Relaxed structures: Pca21 ZrO2(110) on P-4m2 AlInP2(100) [zincblende (110)]

2 cells of ZrO2(110) on 3 of AlInP2(100), with [1-10] along [011]; the film is strained by −3.5% and −4.9% in the plane and +3.6% along its normal. The learned potential PET-MAD placed the film on the substrate, for up to three pairs of terminations. DFT then relaxed up to 6 Å on each side of the interface, with the rest of the substrate held and the rest of the film rigid, and the same atoms of each slab alone.

The interface (15 Al, 15 In, 80 O, 30 P and 40 Zr atoms), relaxed in r2SCAN+rVV10:
180
Lattice="3.9996 5.688 0 -7.9992 5.688 0 0 0 51.84" pbc="T T F"
P -2.005 3.938 6.63
P 1.995 3.938 6.63
P -2.005 9.625 6.63
In -4.005 5.266 7.212
In -0.006 5.266 7.212
In -4.005 10.954 7.212
Al -1.999 2.82 8.719
Al -5.999 8.508 8.719
Al -1.999 8.508 8.719
P 0 1.528 8.768
P -4 7.216 8.768
P 0 7.216 8.768
P -1.998 4.105 10.761
P 2.001 4.105 10.761
In -3.997 5.67 10.808
In 0.002 5.67 10.808
P -1.999 9.793 10.761
In -3.997 11.358 10.808
P 0 1.55 12.776
Al -2 2.844 12.776
Al 2 2.844 12.776
P -4 7.238 12.776
P 0 7.238 12.776
Al -2 8.532 12.776
In 0 0 14.776
P -2 4.138 14.776
P 2 4.138 14.776
In -4 5.688 14.776
In 0 5.688 14.776
P -2 9.826 14.776
P 0 1.55 16.776
Al -2 2.844 16.776
Al 2 2.844 16.776
P -4 7.238 16.776
P 0 7.238 16.776
Al -2 8.532 16.776
In 0 0 18.776
P -2 4.138 18.776
P 2 4.138 18.776
In -4 5.688 18.776
In 0 5.688 18.776
P -2 9.826 18.776
Al -1.981 2.822 20.746
Al -5.967 8.548 20.735
P 0.05 1.564 20.795
P -4.031 7.178 20.801
P -0.013 7.248 20.805
Al -2.047 8.508 20.806
P 2.123 4.337 22.579
P -1.997 4.152 22.683
In -4.111 5.518 22.729
In 0.004 5.688 22.814
In -7.858 5.841 22.912
P -2.11 9.67 22.919
Al 2.185 3.144 24.545
Al -1.969 2.922 24.691
P 0.191 1.889 24.81
P -4.254 6.921 24.798
Al -2.184 8.079 24.781
P 0.097 7.172 24.906
O 2.418 4.287 25.862
O -2.202 4.015 26.014
O -2.426 7.905 26.619
Zr -3.02 5.545 26.847
Zr 1.093 1.877 27.321
O -6.771 5.531 27.3
Zr -0.61 7.788 27.361
O -0.957 1.239 27.532
O -4.449 4.1 27.477
Zr 3.263 4.877 27.537
O -1.175 5.839 27.811
O -5.147 8.525 27.922
O 0.136 3.236 28.509
O -3.863 6.111 28.646
Zr -5.628 4.896 29.035
Zr -1.633 2.103 29.226
O 0.372 7.371 29.229
Zr -0.06 5.068 29.333
O 2.01 5.414 29.292
O -1.887 8.399 29.314
Zr -3.93 7.938 29.432
O -3.695 10.123 29.471
O -6.221 6.853 29.605
O -2.021 4.046 29.702
O -4.792 4.69 30.939
O -0.8 1.758 30.969
O -0.813 5.775 31.094
O -4.871 8.508 31.148
O 0.892 3.986 31.197
Zr 2.982 4.89 31.18
O -3.045 6.884 31.201
Zr -0.994 7.827 31.158
Zr 1.208 1.948 31.409
Zr -2.792 4.854 31.406
O -3.248 2.831 31.873
O -7.306 5.672 31.965
O 1.766 6.05 32.385
O -2.233 8.894 32.385
Zr 0.181 4.888 33.011
Zr -3.819 7.732 33.011
Zr -1.789 2.142 33.16
Zr -5.788 4.986 33.16
O -1.788 4.296 33.274
O -0.79 6.76 33.338
O -5.788 7.14 33.274
O -4.79 9.604 33.338
O 0.181 2.767 33.355
O -3.819 5.611 33.355
O -1.05 1.076 34.947
O -2.954 2.568 34.87
O -5.049 3.92 34.947
O 0.97 5.002 34.885
O -6.954 5.412 34.87
O -3.029 7.846 34.885
Zr 0.971 1.795 35.059
Zr -3.028 4.639 35.059
Zr 3.048 4.706 35.208
Zr -0.952 7.55 35.208
O -1.511 5.664 35.836
O -5.511 8.508 35.836
O -0.314 3.092 36.168
O -4.314 5.936 36.168
Zr -1.899 1.93 36.795
Zr -5.899 4.774 36.795
Zr 0.131 4.872 36.943
Zr -3.869 7.716 36.943
O -2.87 3.802 37.121
O 2.101 5.497 37.138
O -6.87 6.646 37.121
O 0.131 7.026 37.057
O -1.899 8.341 37.138
O -3.869 9.87 37.057
O -1.11 2.044 38.668
O 0.87 3.806 38.73
O -5.109 4.888 38.668
O -1.035 5.298 38.653
O -3.13 6.65 38.73
O -5.035 8.142 38.653
Zr 2.891 4.525 38.842
Zr -1.109 7.369 38.842
Zr 0.968 1.748 38.991
Zr -3.032 4.591 38.991
O -3.591 2.705 39.619
O -7.591 5.55 39.619
O 1.724 5.716 40.059
O -2.276 8.56 40.059
Zr 0.038 4.657 40.641
Zr -3.962 7.5 40.641
Zr -2.066 1.889 40.748
O -1.938 4.102 40.734
Zr -6.066 4.733 40.748
O -5.938 6.946 40.734
O -0.081 2.49 40.858
O -4.081 5.334 40.858
O -0.514 6.581 41.028
O -4.514 9.425 41.028
O -1.169 0.841 42.522
Zr 0.873 1.787 42.507
O -5.169 3.685 42.522
O 1.009 4.124 42.48
Zr -3.127 4.63 42.507
O -2.991 6.968 42.48
O -2.898 2.554 42.715
O -6.898 5.398 42.715
Zr 3.047 4.465 43.026
Zr -0.953 7.309 43.026
O -1.237 5.135 43.084
O -5.236 7.979 43.084
O 0.19 2.318 44.276
O -3.809 5.162 44.276
Zr -1.92 1.675 44.386
Zr -5.919 4.519 44.386
Zr 0.003 4.433 44.455
Zr -3.997 7.277 44.455
O 0.146 6.654 44.599
O -3.854 9.498 44.599
O 2.021 5.173 44.712
O -1.979 8.017 44.712
O -1.667 3.468 45.274
O -5.666 6.312 45.274

The strained slab of Pca21 ZrO2(110) alone (80 O and 40 Zr atoms), relaxed in r2SCAN+rVV10:
120
Lattice="3.9996 5.688 0 -7.9992 5.688 0 0 0 32" pbc="T T F"
O 1.682 3.966 6.718
O -2.315 6.808 6.715
O -2.671 2.758 7.282
O -6.672 5.603 7.282
O -0.702 1.183 7.417
O -4.702 4.026 7.415
Zr 1.325 2.06 7.53
Zr -2.674 4.903 7.529
Zr 3.268 4.809 7.604
Zr -0.731 7.652 7.603
O -0.624 5.447 7.731
O -4.623 8.292 7.731
O 0.263 3.015 8.903
O -3.737 5.859 8.901
Zr -1.685 2.021 8.975
Zr -5.684 4.865 8.974
O 2.125 5.449 9.288
O -1.875 8.293 9.287
O -2.049 4.062 9.521
Zr 0.098 4.965 9.491
O -6.049 6.905 9.521
O 0.309 7.216 9.478
Zr -3.901 7.809 9.491
O -3.691 10.06 9.478
O -0.858 1.855 10.973
O -4.857 4.698 10.972
O -0.874 5.638 11.148
O -4.873 8.482 11.148
Zr 3.027 4.867 11.245
Zr -0.973 7.711 11.245
O 0.989 4.014 11.268
O -3.01 6.858 11.267
Zr 1.132 1.959 11.361
Zr -2.868 4.802 11.362
O -3.296 2.854 11.937
O -7.295 5.698 11.936
O 1.761 6.048 12.385
O -2.239 8.892 12.385
Zr 0.176 4.886 13.012
Zr -3.824 7.73 13.012
Zr -1.794 2.14 13.161
Zr -5.793 4.984 13.161
O -1.794 4.294 13.275
O -0.795 6.758 13.338
O -5.793 7.138 13.275
O -4.795 9.602 13.338
O 0.176 2.765 13.356
O -3.824 5.609 13.356
O -1.055 1.074 14.948
O -2.96 2.566 14.87
O -5.054 3.918 14.948
O 0.965 5.001 14.886
O -6.959 5.41 14.87
O -3.035 7.845 14.886
Zr 0.966 1.793 15.06
Zr -3.034 4.637 15.06
Zr 3.043 4.704 15.209
Zr -0.957 7.548 15.209
O -1.516 5.662 15.837
O -5.516 8.506 15.837
O -0.319 3.09 16.169
O -4.319 5.934 16.169
Zr -1.904 1.928 16.795
Zr -5.904 4.772 16.795
Zr 0.126 4.87 16.944
Zr -3.874 7.714 16.944
O -2.875 3.8 17.122
O 2.095 5.495 17.139
O -6.875 6.644 17.122
O 0.126 7.024 17.058
O -1.904 8.339 17.139
O -3.874 9.868 17.058
O -1.115 2.042 18.669
O 0.865 3.804 18.731
O -5.115 4.886 18.669
O -1.04 5.296 18.653
O -3.135 6.648 18.731
O -5.04 8.14 18.653
Zr 2.886 4.523 18.843
Zr -1.114 7.367 18.843
Zr 0.963 1.746 18.992
Zr -3.037 4.59 18.992
O -3.596 2.704 19.62
O -7.596 5.548 19.62
O 1.718 5.714 20.059
O -2.281 8.558 20.059
Zr 0.033 4.655 20.642
Zr -3.967 7.499 20.642
Zr -2.071 1.887 20.749
O -1.944 4.1 20.734
Zr -6.071 4.731 20.749
O -5.943 6.944 20.734
O -0.086 2.488 20.859
O -4.086 5.332 20.859
O -0.519 6.579 21.028
O -4.519 9.423 21.028
O -1.175 0.839 22.523
Zr 0.868 1.785 22.507
O -5.174 3.683 22.523
O 1.004 4.122 22.481
Zr -3.132 4.629 22.507
O -2.996 6.966 22.481
O -2.904 2.552 22.715
O -6.903 5.396 22.715
Zr 3.042 4.463 23.027
Zr -0.958 7.307 23.027
O -1.242 5.133 23.085
O -5.242 7.977 23.085
O 0.185 2.316 24.277
O -3.814 5.16 24.277
Zr -1.925 1.673 24.387
Zr -5.925 4.518 24.387
Zr -0.003 4.431 24.456
Zr -4.002 7.275 24.456
O 0.141 6.652 24.599
O -3.859 9.496 24.599
O 2.015 5.171 24.712
O -1.984 8.015 24.712
O -1.672 3.466 25.274
O -5.671 6.31 25.274

The interface (15 Al, 15 In, 80 O, 30 P and 40 Zr atoms), relaxed in r2SCAN+rVV10:
180
Lattice="3.9996 5.688 0 -7.9992 5.688 0 0 0 53.76" pbc="T T F"
P -2.005 3.938 7.457
P 1.995 3.938 7.457
P -2.005 9.625 7.457
In -4.005 5.266 8.04
In -0.006 5.266 8.04
In -4.005 10.954 8.04
Al -1.999 2.82 9.546
Al -5.999 8.508 9.546
Al -1.999 8.508 9.546
P 0 1.528 9.595
P -4 7.216 9.595
P 0 7.216 9.595
P -1.998 4.105 11.588
P 2.001 4.105 11.588
In -3.997 5.67 11.636
In 0.002 5.67 11.636
P -1.999 9.793 11.588
In -3.997 11.358 11.636
P 0 1.55 13.604
Al -2 2.844 13.604
Al 2 2.844 13.604
P -4 7.238 13.604
P 0 7.238 13.604
Al -2 8.532 13.604
In 0 0 15.604
P -2 4.138 15.604
P 2 4.138 15.604
In -4 5.688 15.604
In 0 5.688 15.604
P -2 9.826 15.604
P 0 1.55 17.604
Al -2 2.844 17.604
Al 2 2.844 17.604
P -4 7.238 17.604
P 0 7.238 17.604
Al -2 8.532 17.604
In 0 0 19.603
P -2 4.138 19.603
P 2 4.138 19.603
In -4 5.688 19.603
In 0 5.688 19.603
P -2 9.826 19.603
P 0.016 1.545 21.615
Al -2.006 2.807 21.574
Al 1.998 2.869 21.606
P -4.014 7.239 21.603
Al -2 8.515 21.568
P -0.012 7.188 21.676
P -2.018 4.095 23.535
P -2.017 9.866 23.536
P 2.016 4.188 23.597
In -3.959 5.67 23.603
In -0.017 0.049 23.669
In -0.046 5.661 23.768
Al -2.052 8.14 25.093
Al -5.839 8.429 25.461
P 0 1.701 25.586
Al -2.11 2.93 25.595
P -3.959 7.007 25.736
P -0.079 7.17 25.895
O -2.247 4.149 26.842
O 2.202 3.418 27.081
O -5.415 4.048 28.081
Zr 0.409 1.951 28.164
Zr -3.415 4.614 28.286
O -7.607 5.427 28.256
O -1.497 1.302 28.415
Zr 2.436 4.862 28.426
Zr -1.382 7.724 28.461
O 0.355 3.955 28.701
O -3.177 6.627 28.716
O -3.529 2.613 28.765
O -6.104 7.117 29.478
Zr -6.55 4.831 29.852
O -4.601 9.465 30.007
O -2.275 4.367 30.069
O -0.632 6.615 30.178
O -2.311 8.461 30.173
Zr -2.442 1.836 30.279
O 1.652 5.456 30.281
Zr -4.257 7.408 30.297
Zr -0.315 4.597 30.507
O -4.676 5.313 30.612
O -0.537 2.475 30.699
O -7.575 5.747 31.403
O -3.627 2.849 31.618
Zr 2.745 4.662 32.001
Zr -1.373 7.578 32.046
Zr -3.332 4.739 32.15
O -3.355 6.878 32.182
O -5.385 8.147 32.216
Zr 0.643 1.873 32.263
O 0.717 4.054 32.331
O -1.369 5.37 32.379
O 1.979 6.586 32.41
O -2.228 9.379 32.472
O -0.458 2.356 33.903
O -4.457 5.2 33.903
O -0.533 7.635 33.919
O -4.532 10.479 33.919
O -2.552 3.708 33.981
O -6.552 6.552 33.981
Zr -0.531 4.427 34.093
Zr -4.531 7.271 34.093
Zr 1.545 7.338 34.242
Zr -2.454 10.182 34.242
O 0.986 5.452 34.87
O -3.014 8.296 34.87
O -1.817 5.724 35.201
O -5.816 8.568 35.201
Zr 0.598 1.718 35.828
Zr -3.402 4.562 35.828
Zr 2.628 4.66 35.977
Zr -1.372 7.504 35.977
O -1.372 1.126 36.091
O -5.371 3.97 36.091
O -3.402 2.441 36.172
O -0.373 3.59 36.154
O -7.401 5.285 36.172
O -4.373 6.434 36.154
O -2.613 4.676 37.702
O 1.462 5.086 37.686
O -6.612 7.52 37.702
O -2.538 7.93 37.686
O -0.633 6.438 37.764
O -4.632 9.282 37.764
Zr 1.388 7.157 37.876
Zr -2.612 10.001 37.876
Zr -0.535 4.38 38.025
Zr -4.534 7.224 38.025
O -1.094 2.494 38.653
O -5.094 5.338 38.653
O 0.103 8.454 38.984
O -3.897 11.298 38.984
Zr 2.517 4.448 39.611
Zr -1.482 7.292 39.611
Zr 0.548 1.702 39.76
Zr -3.452 4.546 39.76
O 0.548 3.856 39.874
O 1.546 6.32 39.937
O -3.452 6.699 39.874
O -2.453 9.164 39.937
O -1.482 5.171 39.955
O -5.482 8.015 39.955
O -0.622 2.131 41.466
O -2.697 3.479 41.527
O -4.622 4.975 41.466
O -6.697 6.323 41.527
O -0.688 7.422 41.48
O -4.688 10.266 41.48
Zr -0.686 4.219 41.63
Zr -4.686 7.063 41.63
Zr 1.361 7.09 41.793
Zr -2.639 9.934 41.793
O 0.792 5.231 42.501
O -3.207 8.075 42.501
O -2 5.557 42.701
O -6 8.401 42.701
Zr 0.457 1.497 43.345
Zr -3.543 4.341 43.345
O -0.653 3.362 43.676
Zr 2.442 4.39 43.691
O -4.653 6.206 43.676
O 2.487 6.543 43.671
Zr -1.557 7.234 43.691
O 0.456 7.923 43.74
O -1.512 9.387 43.671
O -3.543 10.767 43.74
O 1.229 1.789 45.144
O -2.77 4.633 45.144
Zr 1.274 6.892 45.308
Zr -2.726 9.736 45.308
Zr -0.851 4.152 45.449
O 1.245 4.853 45.354
O -0.682 6.335 45.42
Zr -4.851 6.996 45.449
O -2.754 7.697 45.354
O -4.681 9.179 45.42
O -1.569 2.454 46.336
O -5.569 5.298 46.336

The strained slab of Pca21 ZrO2(110) alone (80 O and 40 Zr atoms), relaxed in r2SCAN+rVV10:
120
Lattice="3.9996 5.688 0 -7.9992 5.688 0 0 0 32" pbc="T T F"
O 2.031 3.346 6.588
O -1.968 6.19 6.588
O -1.312 1.205 7.499
Zr 0.694 2.093 7.469
O -5.312 4.049 7.499
Zr -3.305 4.937 7.469
O -3.262 2.738 7.589
Zr 2.824 4.867 7.608
O -7.262 5.582 7.589
Zr -1.175 7.711 7.608
O -0.43 3.73 7.807
O -4.43 6.574 7.807
Zr -2.426 1.745 9.238
Zr -6.426 4.589 9.238
O 1.599 5.291 9.189
O -0.433 6.667 9.243
O -2.401 8.135 9.189
O -4.432 9.511 9.243
O 1.489 2.194 9.252
O -2.51 5.038 9.252
Zr -0.385 4.593 9.581
Zr -4.384 7.437 9.581
O -1.029 2.743 10.256
O -5.029 5.587 10.256
O -3.789 3.043 10.404
O -7.789 5.887 10.404
Zr 2.679 4.707 11.129
Zr -1.32 7.551 11.129
Zr 0.676 1.927 11.289
Zr -3.324 4.771 11.289
O 0.711 4.075 11.401
O 1.662 6.544 11.447
O -3.289 6.919 11.401
O -2.338 9.388 11.447
O -1.333 5.408 11.461
O -5.332 8.252 11.461
O -0.474 2.362 12.976
O -4.474 5.206 12.976
O -0.549 7.64 12.992
O -4.548 10.484 12.992
O -2.569 3.714 13.053
O -6.568 6.558 13.053
Zr -0.548 4.433 13.165
Zr -4.547 7.277 13.165
Zr 1.529 7.344 13.315
Zr -2.471 10.188 13.315
O 0.969 5.458 13.943
O -3.03 8.302 13.943
O -1.833 5.73 14.274
O -5.833 8.574 14.274
Zr 0.582 1.724 14.901
Zr -3.418 4.568 14.901
Zr 2.611 4.666 15.05
Zr -1.388 7.51 15.05
O -1.388 1.131 15.164
O -3.418 2.447 15.244
O -0.39 3.596 15.227
O -5.388 3.976 15.164
O -7.418 5.291 15.244
O -4.389 6.44 15.227
O -2.629 4.682 16.775
O 1.445 5.092 16.759
O -0.649 6.444 16.837
O -6.629 7.526 16.775
O -2.554 7.936 16.759
O -4.649 9.287 16.837
Zr 1.372 7.163 16.949
Zr -2.628 10.007 16.949
Zr -0.551 4.385 17.098
Zr -4.551 7.229 17.098
O -1.111 2.499 17.726
O -5.11 5.343 17.726
O 0.086 8.46 18.057
O -3.913 11.304 18.057
Zr 2.501 4.454 18.684
Zr -1.499 7.297 18.684
Zr 0.531 1.708 18.833
Zr -3.469 4.552 18.833
O 0.531 3.861 18.947
O -3.468 6.705 18.947
O -1.499 5.177 19.027
O 1.53 6.325 19.01
O -5.498 8.021 19.027
O -2.47 9.169 19.01
O -0.638 2.136 20.539
O -4.638 4.981 20.539
O -2.714 3.485 20.6
O -6.713 6.329 20.6
O -0.705 7.428 20.553
O -4.704 10.272 20.553
Zr -0.703 4.225 20.703
Zr -4.702 7.069 20.703
Zr 1.345 7.095 20.866
Zr -2.655 9.939 20.866
O 0.776 5.237 21.574
O -3.224 8.081 21.574
O -2.017 5.562 21.774
O -6.016 8.406 21.774
Zr 0.44 1.502 22.418
Zr -3.559 4.346 22.418
O -0.67 3.368 22.749
O -4.669 6.212 22.749
O 2.471 6.549 22.744
O -1.528 9.393 22.744
Zr 2.426 4.396 22.764
Zr -1.574 7.24 22.764
O 0.44 7.928 22.813
O -3.559 10.772 22.813
O 1.213 1.795 24.217
O -2.787 4.639 24.217
O 1.229 4.859 24.427
Zr 1.257 6.898 24.381
O -2.771 7.703 24.427
Zr -2.742 9.742 24.381
Zr -0.867 4.158 24.522
O -0.698 6.341 24.493
Zr -4.867 7.002 24.522
O -4.698 9.185 24.493
O -1.585 2.459 25.409
O -5.585 5.303 25.409

The interface (15 Al, 15 In, 80 O, 30 P and 40 Zr atoms), relaxed in r2SCAN+rVV10:
180
Lattice="3.9996 5.688 0 -7.9992 5.688 0 0 0 53.76" pbc="T T F"
P -0.003 1.447 7.428
P -4.002 7.135 7.428
P -0.003 7.135 7.428
Al -2.002 2.474 8.103
Al -6.002 8.162 8.103
Al -2.002 8.162 8.103
In 0.002 0.021 9.553
In -3.998 5.709 9.553
In 0.002 5.709 9.553
P -2 4.163 9.721
P 2 4.163 9.721
P -2 9.851 9.721
P 0.001 1.526 11.64
P -3.999 7.214 11.64
P 0.001 7.214 11.64
Al -1.999 2.829 11.698
Al -5.998 8.517 11.698
Al -1.998 8.517 11.698
In 0 0 13.669
P -2 4.138 13.669
P 2 4.138 13.669
In -4 5.688 13.669
In 0 5.688 13.669
P -2 9.826 13.669
P 0 1.55 15.669
Al -2 2.844 15.669
Al 2 2.844 15.669
P -4 7.238 15.669
P 0 7.238 15.669
Al -2 8.532 15.669
In 0 0 17.669
P -2 4.138 17.669
P 2 4.138 17.669
In -4 5.688 17.669
In 0 5.688 17.669
P -2 9.826 17.669
P 0 1.55 19.669
Al -2 2.844 19.669
Al 2 2.844 19.669
P -4 7.238 19.669
P 0 7.238 19.669
Al -2 8.532 19.669
P 2.007 4.163 21.63
In 0.013 0.02 21.688
P -2.007 4.093 21.692
In -3.968 5.684 21.656
In -0.023 5.685 21.677
P -1.982 9.838 21.676
Al 2.031 2.89 23.629
P -3.948 7.302 23.619
P 0.025 1.589 23.682
Al -2.047 2.784 23.705
Al -1.948 8.6 23.717
P -0.04 7.173 23.752
In -0.062 5.185 25.352
In -3.862 5.682 25.487
In -3.952 11.296 25.567
P 2.108 4.004 25.655
P -2.111 3.879 25.779
P -1.926 9.825 25.766
O -0.507 0.944 27.386
O -3.778 6.932 27.363
O 0.056 4.614 27.751
Zr -0.561 2.759 28.288
Zr 1.746 5.536 28.265
Zr -2.377 8.428 28.267
O -4.444 3.511 28.647
O -6.477 5.043 28.64
Zr -4.523 5.536 28.614
O -1.386 6.769 28.66
O -2.336 1.914 28.767
O -5.075 9.717 28.752
O 0.727 2.167 29.834
O -3.196 5.167 30.129
O -3.171 8.372 30.117
O -1.156 3.752 30.183
O 0.946 5.392 30.169
Zr -3.177 3.046 30.294
O -5.147 6.649 30.275
Zr -7.143 5.819 30.384
Zr -1.173 5.83 30.384
Zr -5.274 8.715 30.466
O -0.611 7.66 31.171
O -4.598 10.509 31.27
O -1.847 1.713 31.425
O -5.79 4.563 31.383
Zr -0.333 2.913 32.045
Zr -4.25 5.769 32.084
Zr 1.659 5.65 32.203
Zr -2.311 8.487 32.189
O 1.639 3.482 32.283
O -2.313 6.361 32.307
O 0.745 1.072 32.361
O -3.269 3.888 32.376
O -0.31 5.02 32.393
O -4.287 7.893 32.385
O -1.08 2.799 33.916
O 2.845 5.234 33.9
O -5.079 5.643 33.916
O -1.155 8.078 33.9
O 0.94 6.726 33.978
O -3.059 9.57 33.978
Zr -1.081 6.007 34.09
Zr -5.08 8.851 34.09
Zr -3.158 3.096 34.239
Zr -7.157 5.94 34.239
O 1.401 2.138 34.867
O -2.598 4.982 34.867
O 0.205 4.71 35.199
O -3.795 7.554 35.199
Zr 1.79 5.872 35.825
Zr -2.21 8.716 35.825
Zr -0.24 2.93 35.974
Zr -4.24 5.774 35.974
O -0.24 0.776 36.088
O -4.24 3.62 36.088
O -2.21 2.305 36.169
O 2.761 4 36.152
O -6.21 5.149 36.169
O -1.239 6.844 36.152
O 0.926 2.504 37.684
O -3.074 5.348 37.684
O 1 5.758 37.699
O -2.999 8.602 37.699
O -0.979 3.996 37.761
O -4.979 6.84 37.761
Zr -3 3.277 37.873
Zr -7 6.121 37.873
Zr -1.077 6.054 38.022
Zr -5.077 8.898 38.022
O 3.482 5.096 38.65
O -0.518 7.94 38.65
O -1.715 1.98 38.982
O -5.715 4.824 38.982
Zr -0.13 3.142 39.608
Zr -4.13 5.986 39.608
Zr 1.84 5.888 39.757
Zr -2.16 8.732 39.757
O 0.841 1.27 39.935
O 1.84 3.735 39.871
O -3.158 4.114 39.935
O -2.16 6.579 39.871
O -0.13 5.263 39.952
O -4.13 8.107 39.952
O -0.924 3.012 41.477
O 3.01 5.459 41.463
O -4.923 5.856 41.477
O 1.085 6.955 41.524
O -0.99 8.303 41.463
O -2.914 9.799 41.524
Zr -0.926 6.215 41.627
Zr -4.925 9.059 41.627
Zr -2.973 3.344 41.79
Zr -6.973 6.188 41.79
O 1.595 2.359 42.498
O -2.405 5.203 42.498
O 0.388 4.877 42.699
O -3.612 7.721 42.699
Zr 1.931 6.093 43.342
Zr -2.069 8.937 43.342
O -0.1 1.047 43.668
O -2.069 2.511 43.737
Zr -0.055 3.2 43.688
O -4.1 3.891 43.668
O -6.068 5.355 43.737
Zr -4.054 6.044 43.688
O -0.959 7.072 43.673
O -4.959 9.916 43.673
O 1.158 5.801 45.141
O -2.841 8.645 45.141
Zr -2.886 3.542 45.306
Zr -6.886 6.386 45.306
O 1.142 2.737 45.351
O -0.93 4.099 45.417
O -2.857 5.581 45.351
Zr -0.761 6.282 45.446
O -4.93 6.943 45.417
Zr -4.761 9.126 45.446
O -0.043 7.98 46.333
O -4.043 10.824 46.333
